Relaxed structures from a DFT study of these cases:
- Mo(CO)6 adsorbed on a full inhibitor layer of aniline (bound by aniline → C6H6N* + ½ H2; 2.6 per nm²), less one molecule per cell, on bare Mo(110)
- the reaction Mo(CO)6 → Mo(CO)5* + CO* at a full inhibitor layer of aniline (bound by aniline → C6H6N* + ½ H2; 2.6 per nm²) on bare Mo(110)
- Mo(CO)6 adsorbed on a full inhibitor layer of aniline (bound by aniline → C6H6N* + ½ H2; 2.6 per nm²) on bare Mo(110)

They can include metastable forms and reference structures, such as a clean host or a free molecule. Learned potentials proposed many of the starting structures, and made any amorphous part.

A slab (C24H18Mo89N3O6), relaxed in r2SCAN+rVV10 with the first 44 atoms held:
140
Lattice="12.9631 0 0 -6.1003 11.8623 0 0 0 27.5" pbc="T T F"
Mo 6.482 0 6
Mo 9.15 0.539 6
Mo 11.819 1.078 6
Mo 1.525 1.618 6
Mo 4.194 2.157 6
Mo 6.863 2.696 6
Mo 9.532 3.235 6
Mo -0.762 3.774 6
Mo 1.906 4.314 6
Mo 4.575 4.853 6
Mo 7.244 5.392 6
Mo -3.05 5.931 6
Mo -0.381 6.47 6
Mo 2.288 7.01 6
Mo 4.957 7.549 6
Mo 7.625 8.088 6
Mo -2.669 8.627 6
Mo 0 9.166 6
Mo 2.669 9.706 6
Mo 5.338 10.245 6
Mo -4.957 10.784 6
Mo -2.288 11.323 6
Mo 0 0 8.223
Mo 2.669 0.539 8.223
Mo 5.338 1.078 8.223
Mo 8.007 1.618 8.223
Mo 10.676 2.157 8.223
Mo 0.381 2.696 8.223
Mo 3.05 3.235 8.223
Mo 5.719 3.774 8.223
Mo 8.388 4.314 8.223
Mo -1.906 4.853 8.223
Mo 0.763 5.392 8.223
Mo 3.431 5.931 8.223
Mo 6.1 6.47 8.223
Mo 8.769 7.01 8.223
Mo -1.525 7.549 8.223
Mo 1.144 8.088 8.223
Mo 3.813 8.627 8.223
Mo 6.482 9.166 8.223
Mo -3.813 9.706 8.223
Mo -1.144 10.245 8.223
Mo 1.525 10.784 8.223
Mo 4.194 11.323 8.223
Mo 11.819 1.053 10.447
Mo 1.537 1.566 10.402
Mo 6.877 2.7 10.43
Mo 4.576 4.861 10.421
Mo 7.223 5.397 10.449
Mo 9.889 5.95 10.431
Mo 4.951 7.55 10.401
Mo -0.001 9.189 10.439
Mo 6.481 0.046 10.462
Mo 9.175 0.542 10.523
Mo 4.193 2.169 10.468
Mo 9.552 3.231 10.454
Mo -0.774 3.803 10.457
Mo 1.912 4.305 10.471
Mo -0.368 6.472 10.49
Mo 2.287 7 10.459
Mo 7.61 8.075 10.457
Mo -2.676 8.611 10.464
Mo 2.645 9.727 10.476
Mo 5.325 10.24 10.484
Mo -4.955 10.753 10.451
Mo -2.261 11.326 10.464
Mo 0.492 2.67 12.497
Mo 2.67 0.537 12.579
Mo 3.018 3.281 12.571
Mo 5.64 3.791 12.619
Mo 8.471 4.3 12.568
Mo -1.828 4.855 12.647
Mo 3.4 5.967 12.612
Mo 6.16 6.459 12.587
Mo -1.59 7.554 12.565
Mo 3.901 8.57 12.631
Mo -3.82 9.664 12.555
Mo -1.136 10.277 12.566
Mo 1.513 10.793 12.61
Mo 5.337 1.085 12.684
Mo 8.012 1.716 12.73
Mo 10.791 2.118 12.728
Mo 8.782 6.935 12.657
Mo 1.096 8.139 12.693
Mo 6.532 9.136 12.661
Mo 6.86 11.808 12.681
Mo 0.758 5.503 12.846
Mo 4.123 11.342 12.765
N 7.395 5.846 14.297
N -0.625 4.577 14.414
N 2.625 10.633 14.411
C 7.099 4.434 14.493
C 0.986 1.154 14.583
C 0.841 2.615 14.632
C -0.514 3.154 14.556
C 2.524 9.213 14.59
C 8.18 3.472 14.712
C 3.743 7.054 14.712
C 11.496 0.873 14.82
C 6.532 1.62 14.801
C 5.46 2.601 14.798
C 5.752 4.009 14.798
C 2.481 6.32 14.813
C 3.77 8.511 14.784
C -0.134 0.293 14.861
H 1.975 0.774 14.887
C 7.897 2.07 14.934
C 11.301 2.313 14.863
C 1.243 7.097 14.877
C 1.28 8.541 14.875
O 6.827 8.909 14.876
H 1.602 3.21 15.137
H 9.109 3.872 15.104
H 6.3 0.637 15.205
H 4.501 2.299 15.206
H 5.053 4.699 15.248
H 7.597 6.33 15.177
H 4.613 6.574 15.151
H 2.366 11.177 15.232
H 10.712 0.266 15.272
H -0.893 5.057 15.272
H 0.44 9.102 15.267
H 2.506 5.401 15.392
H 0.398 6.653 15.386
H 4.539 9.018 15.353
H 6.89 11.243 15.42
H 8.586 1.496 15.545
H 10.495 2.722 15.462
C 7.348 8.709 15.893
O -2.245 6.721 16.38
C -3.119 7.338 16.783
O -3.008 11.11 16.968
C -3.578 10.155 17.223
Mo 8.332 8.433 17.646
C 7.258 6.705 17.951
O 6.653 5.743 18.07
C 6.89 9.542 18.606
O 6.098 10.169 19.138
C -3.639 8.217 19.44
O -3.087 8.104 20.434

A slab (C24H18Mo89N3O6), relaxed in r2SCAN+rVV10 with the first 44 atoms held:
140
Lattice="12.9631 0 0 -6.1003 11.8623 0 0 0 27.5" pbc="T T F"
Mo 6.482 0 6
Mo 9.15 0.539 6
Mo 11.819 1.078 6
Mo 1.525 1.618 6
Mo 4.194 2.157 6
Mo 6.863 2.696 6
Mo 9.532 3.235 6
Mo -0.762 3.774 6
Mo 1.906 4.314 6
Mo 4.575 4.853 6
Mo 7.244 5.392 6
Mo -3.05 5.931 6
Mo -0.381 6.47 6
Mo 2.288 7.01 6
Mo 4.957 7.549 6
Mo 7.625 8.088 6
Mo -2.669 8.627 6
Mo 0 9.166 6
Mo 2.669 9.706 6
Mo 5.338 10.245 6
Mo -4.957 10.784 6
Mo -2.288 11.323 6
Mo 0 0 8.223
Mo 2.669 0.539 8.223
Mo 5.338 1.078 8.223
Mo 8.007 1.618 8.223
Mo 10.676 2.157 8.223
Mo 0.381 2.696 8.223
Mo 3.05 3.235 8.223
Mo 5.719 3.774 8.223
Mo 8.388 4.314 8.223
Mo -1.906 4.853 8.223
Mo 0.763 5.392 8.223
Mo 3.431 5.931 8.223
Mo 6.1 6.47 8.223
Mo 8.769 7.01 8.223
Mo -1.525 7.549 8.223
Mo 1.144 8.088 8.223
Mo 3.813 8.627 8.223
Mo 6.482 9.166 8.223
Mo -3.813 9.706 8.223
Mo -1.144 10.245 8.223
Mo 1.525 10.784 8.223
Mo 4.194 11.323 8.223
Mo 11.805 1.055 10.44
Mo 1.526 1.592 10.375
Mo 6.865 2.685 10.435
Mo 9.539 3.231 10.437
Mo 4.587 4.861 10.414
Mo 7.23 5.409 10.449
Mo 4.956 7.551 10.396
Mo 0.01 9.139 10.409
Mo -4.962 10.772 10.419
Mo 6.458 0.02 10.472
Mo 9.163 0.534 10.505
Mo 4.195 2.163 10.481
Mo -0.793 3.796 10.464
Mo 1.918 4.316 10.466
Mo -3.06 5.963 10.467
Mo -0.358 6.451 10.502
Mo 2.295 6.997 10.451
Mo 7.631 8.097 10.479
Mo -2.643 8.631 10.455
Mo 2.639 9.726 10.468
Mo 5.325 10.243 10.47
Mo -2.281 11.335 10.453
Mo 0.489 2.644 12.485
Mo 3.002 3.304 12.548
Mo 8.434 4.286 12.549
Mo 2.674 0.532 12.59
Mo 5.649 3.801 12.636
Mo 3.418 5.972 12.626
Mo 6.131 6.458 12.586
Mo 3.899 8.597 12.589
Mo 6.512 9.146 12.65
Mo -1.067 10.217 12.615
Mo 1.516 10.796 12.618
Mo -6.09 11.842 12.603
Mo 7.968 1.686 12.693
Mo 10.744 2.1 12.697
Mo -1.827 4.799 12.659
Mo 8.757 6.956 12.74
Mo -1.606 7.567 12.737
Mo 1.134 8.095 12.692
Mo -3.837 9.774 12.674
Mo 5.322 1.157 12.8
Mo 0.769 5.466 12.775
Mo 4.131 11.373 12.768
C -2.248 11.071 14.003
N -0.445 4.51 14.348
N 7.316 6.046 14.332
C -2.342 6.558 14.332
O 3.852 0.504 14.379
C 8.038 9.156 14.364
N 2.676 10.657 14.397
C 7.093 4.63 14.529
C -0.457 3.103 14.561
C 2.644 9.238 14.597
C 0.808 2.429 14.683
C 0.793 0.977 14.756
C 11.274 0.967 14.826
C 6.647 1.783 14.848
C 11.26 2.411 14.835
C 5.528 2.717 14.814
C 8.206 3.733 14.754
C 5.762 4.137 14.801
C 3.939 7.14 14.752
C 3.911 8.589 14.763
O 6.883 8.933 14.804
C 12.541 0.254 14.862
C 7.985 2.31 14.92
C 2.728 6.369 14.861
C 1.457 7.082 14.889
C 1.43 8.517 14.864
H 1.69 0.496 15.121
H 1.644 2.977 15.115
H 4.855 6.706 15.134
H 9.106 4.187 15.156
H 5.028 4.791 15.248
H -0.763 5.025 15.168
H 7.272 6.592 15.194
H 0.571 9.06 15.228
H 4.724 9.138 15.218
Mo -2.902 9.224 15.183
H 2.422 11.195 15.224
H 10.446 0.465 15.317
H 6.473 0.822 15.321
H 4.596 2.388 15.258
H 6.466 11.13 15.311
H 10.494 2.949 15.377
H 2.776 5.421 15.388
O -2.54 5.954 15.351
H 0.623 6.598 15.38
H 8.716 1.747 15.488
C -1.416 8.508 16.325
C -3.981 8.162 16.467
C -3.037 10.692 16.47
O -0.712 8.019 17.098
O 8.295 7.6 17.198
O -3.111 11.575 17.211

A slab (C24H18Mo89N3O6), relaxed in r2SCAN+rVV10 with the first 44 atoms held:
140
Lattice="12.9631 0 0 -6.1003 11.8623 0 0 0 27.5" pbc="T T F"
Mo 6.482 0 6
Mo 9.15 0.539 6
Mo 11.819 1.078 6
Mo 1.525 1.618 6
Mo 4.194 2.157 6
Mo 6.863 2.696 6
Mo 9.532 3.235 6
Mo -0.762 3.774 6
Mo 1.906 4.314 6
Mo 4.575 4.853 6
Mo 7.244 5.392 6
Mo -3.05 5.931 6
Mo -0.381 6.47 6
Mo 2.288 7.01 6
Mo 4.957 7.549 6
Mo 7.625 8.088 6
Mo -2.669 8.627 6
Mo 0 9.166 6
Mo 2.669 9.706 6
Mo 5.338 10.245 6
Mo -4.957 10.784 6
Mo -2.288 11.323 6
Mo 0 0 8.223
Mo 2.669 0.539 8.223
Mo 5.338 1.078 8.223
Mo 8.007 1.618 8.223
Mo 10.676 2.157 8.223
Mo 0.381 2.696 8.223
Mo 3.05 3.235 8.223
Mo 5.719 3.774 8.223
Mo 8.388 4.314 8.223
Mo -1.906 4.853 8.223
Mo 0.763 5.392 8.223
Mo 3.431 5.931 8.223
Mo 6.1 6.47 8.223
Mo 8.769 7.01 8.223
Mo -1.525 7.549 8.223
Mo 1.144 8.088 8.223
Mo 3.813 8.627 8.223
Mo 6.482 9.166 8.223
Mo -3.813 9.706 8.223
Mo -1.144 10.245 8.223
Mo 1.525 10.784 8.223
Mo 4.194 11.323 8.223
Mo 11.819 1.054 10.439
Mo 1.539 1.568 10.403
Mo 6.876 2.7 10.433
Mo -0.78 3.797 10.447
Mo 4.575 4.864 10.43
Mo 9.889 5.951 10.435
Mo 4.943 7.542 10.392
Mo -0.003 9.188 10.445
Mo -4.944 10.757 10.44
Mo 6.482 0.044 10.466
Mo 9.172 0.54 10.521
Mo 4.195 2.169 10.467
Mo 9.547 3.229 10.453
Mo 1.916 4.312 10.472
Mo 7.224 5.401 10.457
Mo -0.363 6.473 10.5
Mo 2.282 7.006 10.453
Mo 7.61 8.08 10.467
Mo -2.673 8.61 10.469
Mo 2.638 9.729 10.471
Mo 5.333 10.242 10.474
Mo -2.263 11.326 10.469
Mo 0.49 2.665 12.491
Mo 2.681 0.536 12.57
Mo 3.014 3.281 12.579
Mo 5.64 3.785 12.623
Mo 8.461 4.308 12.574
Mo -1.845 4.85 12.632
Mo 3.422 5.955 12.636
Mo 6.148 6.488 12.611
Mo -1.579 7.571 12.582
Mo 3.919 8.591 12.58
Mo 6.529 9.165 12.605
Mo -3.85 9.654 12.576
Mo -1.125 10.262 12.572
Mo 1.518 10.773 12.618
Mo 5.345 1.077 12.684
Mo 8.01 1.711 12.731
Mo 10.784 2.118 12.721
Mo 8.771 6.947 12.676
Mo 1.149 8.103 12.725
Mo 6.86 11.806 12.677
Mo 0.712 5.473 12.778
Mo 4.132 11.349 12.757
N 7.408 5.825 14.296
N -0.631 4.571 14.389
N 2.679 10.604 14.398
C -0.518 3.148 14.543
C 7.101 4.414 14.489
C 0.973 1.14 14.59
C 0.836 2.605 14.626
C 2.676 9.182 14.595
C 8.179 3.449 14.709
C 11.484 0.872 14.824
C 6.525 1.603 14.801
C 5.458 2.589 14.799
C 5.753 3.995 14.8
C 4.042 7.113 14.766
C 3.976 8.565 14.752
C 12.813 0.29 14.871
H 1.961 0.76 14.888
C 7.893 2.049 14.935
C 11.295 2.312 14.857
C 2.862 6.314 14.876
C 1.56 6.981 14.865
C 1.481 8.425 14.895
H 1.597 3.199 15.134
H 9.109 3.848 15.102
H 4.979 6.698 15.125
H 6.292 0.622 15.205
H 4.497 2.289 15.204
H 5.057 4.689 15.249
H -0.865 5.067 15.246
H 7.634 6.301 15.171
H 4.756 9.143 15.235
H 2.439 11.14 15.231
H 10.696 0.271 15.276
H 0.62 8.923 15.324
H 2.929 5.364 15.398
H 0.75 6.452 15.351
H 6.862 11.21 15.383
H 8.58 1.473 15.545
H 10.492 2.726 15.456
O -1.549 7.175 15.974
O 7.047 8.69 16.1
O -2.221 11.776 16.367
C -2.175 7.898 16.602
C 8.021 8.876 16.671
C -2.619 10.811 16.83
Mo -3.266 9.128 17.827
C -3.848 7.49 18.914
C -1.636 9.311 19.063
C -4.359 10.343 19.076
O 8.801 6.577 19.523
O -0.733 9.406 19.755
O -4.965 11.015 19.771
